Relaxed crystal structures

Li4Be3ZnSb4 (I-42m), relaxed in r2SCAN:
{"group": "I-42m", "cell": {"a": 5.98, "c": 11.942}, "sites": [["Zn", "2a", 0, 0, 0], ["Be", "2b", 0, 0, 0.5], ["Be", "4d", 0, 0.5, 0.25], ["Sb", "8i", 0.2597, 0.2597, 0.1286], ["Li", "8i", 0.2516, 0.2516, 0.8743]]}

Li4Be4Sb3As (I-42m), relaxed in r2SCAN:
{"group": "I-42m", "cell": {"a": 5.779, "c": 11.565}, "sites": [["As", "2a", 0, 0, 0], ["Sb", "2b", 0, 0, 0.5], ["Sb", "4d", 0, 0.5, 0.25], ["Be", "8i", 0.2377, 0.2377, 0.1208], ["Li", "4c", 0, 0.5, 0], ["Li", "4e", 0, 0, 0.2528]]}

LiBeSb (P4/nmm), relaxed in r2SCAN:
{"group": "P4/nmm", "origin": 2, "cell": {"a": 4.054, "c": 6.612}, "sites": [["Be", "2a", 0.75, 0.25, 0], ["Sb", "2c", 0.25, 0.25, 0.2311], ["Li", "2c", 0.25, 0.25, 0.6648]]}

LiBeSb (P63mc), relaxed in r2SCAN:
{"group": "P6_3mc", "cell": {"a": 4.161, "c": 13.554}, "sites": [["Sb", "2a", 0, 0, 0], ["Sb", "2b", "1/3", "2/3", 0.2485], ["Be", "2a", 0, 0, 0.1895], ["Be", "2b", "1/3", "2/3", 0.4378], ["Li", "2b", "1/3", "2/3", 0.6238], ["Li", "2b", "1/3", "2/3", 0.8691]]}
